Relaxed structures: Fm-3m TbTe(100) on Pbam PbZrO3(001)

4 cells of TbTe(100) on 1 of PbZrO3(001), with [001] along [100]; the film is strained by −4.0% and −4.3% in the plane and +0.5% along its normal. The learned potential PET-MAD placed the film on the substrate, for up to three pairs of terminations. DFT then relaxed up to 6 Å on each side of the interface, with the rest of the substrate held and the rest of the film rigid, and the same atoms of each slab alone.

The interface (72 O, 24 Pb, 16 Tb, 16 Te and 24 Zr atoms), relaxed in r2SCAN+rVV10:
152
Lattice="5.8805 0 0 0 11.8044 0 0 0 50.4" pbc="T T F"
Pb 1.123 1.361 7.152
Pb 4.069 4.543 7.16
Pb 1.805 7.257 7.168
Pb 4.75 10.448 7.167
O 4.814 0.945 7.291
O 1.878 4.953 7.292
O 3.997 6.843 7.293
O 1.06 10.867 7.293
O 0.334 2.697 8.973
O 3.272 3.201 8.971
O 2.614 8.608 8.973
O 5.556 9.095 8.967
Zr 4.384 1.483 9.258
Zr 1.443 4.419 9.258
O 5.875 5.896 9.326
Zr 4.435 7.383 9.257
Zr 1.496 10.324 9.258
O 2.944 11.802 9.329
O 2.935 5.903 9.796
O 5.878 11.8 9.797
Pb 1.174 1.439 11.332
O 4.551 1.85 11.32
O 1.608 4.05 11.321
Pb 4.113 4.468 11.333
Pb 1.763 7.347 11.335
O 4.275 7.749 11.32
O 1.337 9.956 11.321
Pb 4.701 10.369 11.335
O 0 0 12.984
O 2.94 5.902 12.984
O 2.94 0 13.191
O 0 5.902 13.191
Zr 4.36 1.469 13.372
Zr 1.42 4.433 13.372
Zr 4.46 7.371 13.372
Zr 1.52 10.335 13.372
O 0.182 2.816 13.637
O 3.122 3.086 13.637
O 2.759 8.718 13.637
O 5.699 8.989 13.637
O 4.705 1.11 15.423
Pb 1.231 1.52 15.423
Pb 4.172 4.382 15.423
O 1.764 4.792 15.423
O 4.116 7.013 15.423
Pb 1.709 7.422 15.423
Pb 4.649 10.284 15.423
O 1.176 10.694 15.423
O 0.182 2.816 17.209
O 3.122 3.086 17.209
O 2.759 8.718 17.209
O 5.699 8.989 17.209
Zr 4.36 1.469 17.474
Zr 1.42 4.433 17.474
Zr 4.46 7.371 17.474
Zr 1.52 10.335 17.474
O 2.94 0 17.655
O 0 5.902 17.655
O 0 0 17.862
O 2.94 5.902 17.862
Pb 1.189 1.45 19.52
O 4.562 1.858 19.52
O 1.622 4.045 19.52
Pb 4.129 4.452 19.52
Pb 1.752 7.352 19.52
O 4.259 7.76 19.52
O 1.319 9.947 19.52
Pb 4.692 10.354 19.52
O 0 0 21.177
O 2.94 5.902 21.177
O 2.94 0 21.384
O 0 5.902 21.384
Zr 4.36 1.469 21.565
Zr 1.42 4.433 21.565
Zr 4.46 7.371 21.565
Zr 1.52 10.335 21.565
O 0.182 2.816 21.83
O 3.122 3.086 21.83
O 2.759 8.718 21.83
O 5.699 8.989 21.83
O 4.705 1.11 23.616
Pb 1.231 1.52 23.616
Pb 4.172 4.382 23.616
O 1.764 4.792 23.616
O 4.116 7.013 23.616
Pb 1.709 7.422 23.616
Pb 4.649 10.284 23.616
O 1.176 10.694 23.616
O 3.013 2.969 25.298
O 2.874 8.842 25.303
O 0.27 2.687 25.502
O 0.001 5.903 25.486
O 5.617 9.11 25.498
Zr 4.375 1.531 25.627
Zr 1.505 10.273 25.627
Zr 1.438 4.463 25.719
Zr 4.445 7.34 25.713
O 2.932 0.007 25.849
O 5.874 11.799 25.942
O 2.942 5.902 26.077
Pb 1.344 1.435 27.376
Pb 4.54 10.362 27.373
O 1.683 3.824 27.719
O 4.226 7.962 27.721
O 4.466 1.397 27.825
Pb 4.491 4.663 27.799
Pb 1.406 7.135 27.796
O 1.403 10.405 27.825
Zr 1.622 4.643 29.571
Zr 4.265 7.159 29.578
Zr 4.413 1.515 29.749
Zr 1.469 10.283 29.75
O 0.008 2.963 30.213
O 5.874 8.837 30.218
O 0 11.801 30.24
O 2.94 11.801 30.226
O 2.957 2.926 30.325
O 2.928 8.872 30.324
O 0.003 5.901 30.513
O 2.943 5.9 30.782
Tb 1.471 1.556 31.474
Tb 4.412 10.245 31.477
Tb 4.469 4.423 31.571
Tb 1.416 7.374 31.574
Te 4.413 1.402 33.015
Te 1.47 10.398 33.016
Te 1.438 4.297 33.152
Te 4.445 7.503 33.153
Tb 4.411 1.478 36.076
Tb 1.465 4.42 36.125
Tb 4.415 7.382 36.126
Tb 1.469 10.324 36.076
Te 1.471 1.463 36.523
Te 4.406 4.423 36.518
Te 1.474 7.379 36.518
Te 4.41 10.338 36.523
Te 4.41 1.474 39.234
Te 1.47 4.426 39.234
Te 4.41 7.377 39.234
Te 1.47 10.328 39.234
Tb 1.472 1.473 40.094
Tb 4.412 4.424 40.094
Tb 1.472 7.375 40.094
Tb 4.412 10.326 40.094
Tb 4.409 1.475 42.317
Tb 1.469 4.426 42.317
Tb 4.409 7.378 42.317
Tb 1.469 10.329 42.317
Te 1.47 1.477 43.211
Te 4.41 4.428 43.211
Te 1.47 7.38 43.211
Te 4.41 10.331 43.211

The strained slab of Fm-3m TbTe(100) alone (16 Tb and 16 Te atoms), relaxed in r2SCAN+rVV10:
32
Lattice="5.8805 0 0 0 11.8044 0 0 0 24" pbc="T T F"
Te 4.409 1.463 6.766
Te 1.468 4.414 6.766
Te 4.409 7.365 6.765
Te 1.468 10.316 6.765
Tb 1.468 1.463 7.582
Tb 4.409 4.414 7.581
Tb 1.468 7.366 7.582
Tb 4.409 10.316 7.582
Tb 4.409 1.464 9.912
Tb 1.469 4.415 9.912
Tb 4.409 7.366 9.912
Tb 1.469 10.317 9.912
Te 1.468 1.464 10.647
Te 4.409 4.415 10.646
Te 1.469 7.366 10.646
Te 4.409 10.317 10.647
Te 4.407 1.468 13.282
Te 1.466 4.419 13.282
Te 4.407 7.37 13.282
Te 1.466 10.321 13.282
Tb 1.468 1.467 14.142
Tb 4.408 4.418 14.142
Tb 1.468 7.369 14.142
Tb 4.408 10.32 14.142
Tb 4.405 1.469 16.365
Tb 1.465 4.42 16.365
Tb 4.405 7.371 16.365
Tb 1.465 10.322 16.365
Te 1.466 1.471 17.259
Te 4.406 4.422 17.259
Te 1.466 7.373 17.259
Te 4.406 10.324 17.259

The interface (72 O, 24 Pb, 16 Tb, 16 Te and 24 Zr atoms), relaxed in r2SCAN+rVV10:
152
Lattice="5.8805 0 0 0 11.8044 0 0 0 50.4" pbc="T T F"
Pb 0.816 1.592 7.025
Pb 3.758 4.315 7.024
O 4.185 7.847 7.329
O 1.24 9.854 7.328
Pb 1.85 7.668 7.367
Pb 4.792 10.034 7.361
O 4.606 2.264 7.491
O 1.671 3.641 7.491
O 0.28 0.316 8.918
O 3.228 5.578 8.923
O 0.258 6.092 9.16
O 3.192 11.617 9.156
Zr 4.489 7.271 9.294
Zr 1.544 10.436 9.293
Zr 4.364 1.495 9.428
Zr 1.427 4.406 9.428
O 2.529 8.52 9.434
O 5.467 9.186 9.433
O 2.973 2.888 9.935
O 0.034 3.013 9.933
O 4.71 1.018 11.437
Pb 1.242 1.542 11.415
Pb 4.179 4.365 11.416
O 1.774 4.884 11.438
O 4.12 7.146 11.358
Pb 1.685 7.46 11.426
Pb 4.629 10.252 11.428
O 1.182 10.557 11.357
O 0.182 2.816 13.199
O 3.122 3.086 13.199
O 2.759 8.718 13.199
O 5.699 8.989 13.199
Zr 4.36 1.469 13.465
Zr 1.42 4.433 13.465
Zr 4.46 7.371 13.465
Zr 1.52 10.335 13.465
O 2.94 0 13.645
O 0 5.902 13.645
O 0 0 13.852
O 2.94 5.902 13.852
Pb 1.189 1.45 15.51
O 4.562 1.858 15.51
O 1.622 4.045 15.51
Pb 4.129 4.452 15.51
Pb 1.752 7.352 15.51
O 4.259 7.76 15.51
O 1.319 9.947 15.51
Pb 4.692 10.354 15.51
O 0 0 17.168
O 2.94 5.902 17.168
O 2.94 0 17.375
O 0 5.902 17.375
Zr 4.36 1.469 17.555
Zr 1.42 4.433 17.555
Zr 4.46 7.371 17.555
Zr 1.52 10.335 17.555
O 0.182 2.816 17.82
O 3.122 3.086 17.82
O 2.759 8.718 17.82
O 5.699 8.989 17.82
O 4.705 1.11 19.606
Pb 1.231 1.52 19.606
Pb 4.172 4.382 19.606
O 1.764 4.792 19.606
O 4.116 7.013 19.606
Pb 1.709 7.422 19.606
Pb 4.649 10.284 19.606
O 1.176 10.694 19.606
O 0.182 2.816 21.392
O 3.122 3.086 21.392
O 2.759 8.718 21.392
O 5.699 8.989 21.392
Zr 4.36 1.469 21.658
Zr 1.42 4.433 21.658
Zr 4.46 7.371 21.658
Zr 1.52 10.335 21.658
O 2.94 0 21.838
O 0 5.902 21.838
O 0 0 22.045
O 2.94 5.902 22.045
Pb 1.189 1.45 23.703
O 4.562 1.858 23.703
O 1.622 4.045 23.703
Pb 4.129 4.452 23.703
Pb 1.752 7.352 23.703
O 4.259 7.76 23.703
O 1.319 9.947 23.703
Pb 4.692 10.354 23.703
O 0 0 25.361
O 2.94 5.902 25.361
O 3.148 11.531 25.53
O 0.242 6.211 25.606
Zr 4.4 7.33 25.742
Zr 1.477 10.375 25.729
Zr 4.33 1.443 25.781
Zr 1.423 4.441 25.758
O 5.593 9.071 25.939
O 0.071 2.882 26.016
O 3.021 3.055 25.959
O 2.647 8.62 25.967
Pb 1.406 7.376 27.554
Pb 4.423 10.222 27.586
O 4.642 0.923 27.783
Pb 1.389 1.682 27.754
Pb 4.377 4.263 27.761
O 1.631 4.94 27.791
O 4.323 7.528 27.926
O 1.295 10.279 27.886
Zr 4.461 1.688 29.664
Zr 1.45 4.355 29.744
Zr 1.438 10.287 29.836
Zr 4.376 7.336 29.877
O 5.743 5.724 30.124
O 2.915 0.103 30.249
O 3.057 5.711 30.157
O 3.025 9.035 30.169
O 5.703 9.053 30.158
O 0.029 0.093 30.33
O 2.903 2.936 30.572
O 5.862 2.97 30.669
Tb 4.378 10.469 31.438
Tb 1.478 1.465 31.619
Tb 4.384 4.44 31.599
Te 4.397 7.45 33.048
Te 1.452 10.413 33.073
Te 4.377 1.408 33.19
Te 1.462 4.417 33.184
Tb 1.456 7.403 33.606
Tb 4.394 7.419 36.123
Tb 4.384 1.509 36.178
Tb 1.448 4.485 36.207
Tb 1.447 10.344 36.159
Te 1.444 1.508 36.638
Te 4.388 4.463 36.601
Te 4.388 10.366 36.606
Te 1.452 7.42 36.652
Te 4.388 1.516 39.334
Te 1.448 4.467 39.334
Te 4.388 7.418 39.334
Te 1.448 10.369 39.334
Tb 1.45 1.514 40.193
Tb 4.39 4.465 40.193
Tb 1.45 7.417 40.193
Tb 4.39 10.368 40.193
Tb 4.387 1.516 42.417
Tb 1.447 4.468 42.417
Tb 4.387 7.419 42.417
Tb 1.447 10.37 42.417
Te 1.448 1.518 43.311
Te 4.388 4.47 43.311
Te 1.448 7.421 43.311
Te 4.388 10.372 43.311

The interface (72 O, 24 Pb, 16 Tb, 16 Te and 24 Zr atoms), relaxed in r2SCAN+rVV10:
152
Lattice="5.8805 0 0 0 11.8044 0 0 0 50.4" pbc="T T F"
O 0.055 2.835 7.113
O 2.994 3.064 7.114
O 2.888 8.742 7.111
O 5.832 8.959 7.101
O 2.938 0.002 7.387
Zr 4.312 1.585 7.415
Zr 1.372 4.317 7.417
O 5.872 5.895 7.393
Zr 4.505 7.492 7.414
Zr 1.564 10.216 7.418
O 2.937 5.903 7.698
O 0.001 11.802 7.697
Pb 1.255 1.322 9.213
Pb 4.201 4.589 9.21
Pb 1.68 7.224 9.222
Pb 4.617 10.495 9.229
O 4.401 1.775 9.354
O 1.453 4.12 9.355
O 4.426 7.681 9.355
O 1.484 10.019 9.357
O 2.937 5.905 10.949
O 0.002 0 10.952
O 5.878 5.901 11.291
O 2.945 11.802 11.288
Zr 4.368 1.481 11.431
Zr 1.427 4.426 11.43
Zr 4.452 7.381 11.43
Zr 1.513 10.328 11.431
O 0.182 2.816 11.688
O 3.122 3.086 11.688
O 2.759 8.718 11.688
O 5.699 8.989 11.688
O 4.705 1.11 13.473
Pb 1.231 1.52 13.473
Pb 4.172 4.382 13.473
O 1.764 4.792 13.473
O 4.116 7.013 13.473
Pb 1.709 7.422 13.473
Pb 4.649 10.284 13.473
O 1.176 10.694 13.473
O 0.182 2.816 15.259
O 3.122 3.086 15.259
O 2.759 8.718 15.259
O 5.699 8.989 15.259
Zr 4.36 1.469 15.525
Zr 1.42 4.433 15.525
Zr 4.46 7.371 15.525
Zr 1.52 10.335 15.525
O 2.94 0 15.705
O 0 5.902 15.705
O 0 0 15.912
O 2.94 5.902 15.912
Pb 1.189 1.45 17.57
O 4.562 1.858 17.57
O 1.622 4.045 17.57
Pb 4.129 4.452 17.57
Pb 1.752 7.352 17.57
O 4.259 7.76 17.57
O 1.319 9.947 17.57
Pb 4.692 10.354 17.57
O 0 0 19.228
O 2.94 5.902 19.228
O 2.94 0 19.435
O 0 5.902 19.435
Zr 4.36 1.469 19.615
Zr 1.42 4.433 19.615
Zr 4.46 7.371 19.615
Zr 1.52 10.335 19.615
O 0.182 2.816 19.881
O 3.122 3.086 19.881
O 2.759 8.718 19.881
O 5.699 8.989 19.881
O 4.705 1.11 21.666
Pb 1.231 1.52 21.666
Pb 4.172 4.382 21.666
O 1.764 4.792 21.666
O 4.116 7.013 21.666
Pb 1.709 7.422 21.666
Pb 4.649 10.284 21.666
O 1.176 10.694 21.666
O 0.182 2.816 23.453
O 3.122 3.086 23.453
O 2.759 8.718 23.453
O 5.699 8.989 23.453
Zr 4.36 1.469 23.718
Zr 1.42 4.433 23.718
Zr 4.46 7.371 23.718
Zr 1.52 10.335 23.718
O 2.94 0 23.898
O 0 5.902 23.898
O 0 0 24.105
O 2.94 5.902 24.105
Pb 1.783 7.353 25.73
Pb 4.722 10.344 25.71
Pb 1.223 1.509 25.763
O 4.533 1.823 25.763
O 1.582 4.082 25.766
Pb 4.157 4.412 25.777
O 4.268 7.706 25.783
O 1.336 10.001 25.773
O 2.849 5.95 27.445
O 5.777 11.734 27.438
O 2.73 0.234 27.705
O 5.684 5.671 27.686
Zr 4.396 1.431 27.802
Zr 1.445 4.456 27.815
Zr 4.454 7.377 27.848
Zr 1.47 10.325 27.845
O 0.321 2.695 27.883
O 3.239 3.182 27.882
O 0.013 8.812 28
O 2.913 8.839 28.055
Pb 1.435 1.44 29.564
Pb 4.322 4.378 29.591
O 4.706 1.623 29.932
O 4.107 6.788 29.892
Pb 1.599 7.658 29.886
O 1.165 10.874 29.862
O 1.795 4.344 29.975
Pb 4.34 9.997 30.154
Tb 4.399 7.383 31.924
Tb 1.439 10.227 31.885
Tb 4.399 1.348 31.973
Tb 1.483 4.353 32.066
Te 1.435 1.35 32.989
Te 4.405 4.346 32.965
Te 1.462 7.31 33.119
Te 4.393 10.272 33.225
Te 1.46 4.301 35.516
Te 1.452 10.217 36.022
Tb 1.45 1.39 36.258
Tb 4.4 4.318 36.262
Tb 1.454 7.226 36.257
Tb 4.392 10.212 36.272
Te 4.391 1.375 36.441
Te 4.394 7.255 36.547
Te 1.445 1.369 39.269
Te 4.385 4.321 39.269
Te 1.445 7.272 39.269
Te 4.385 10.223 39.269
Tb 4.387 1.368 40.128
Tb 1.446 4.319 40.128
Tb 4.387 7.271 40.128
Tb 1.446 10.222 40.128
Tb 1.443 1.37 42.352
Tb 4.384 4.322 42.352
Tb 1.443 7.273 42.352
Tb 4.384 10.224 42.352
Te 4.384 1.372 43.246
Te 1.444 4.324 43.246
Te 4.384 7.275 43.246
Te 1.444 10.226 43.246
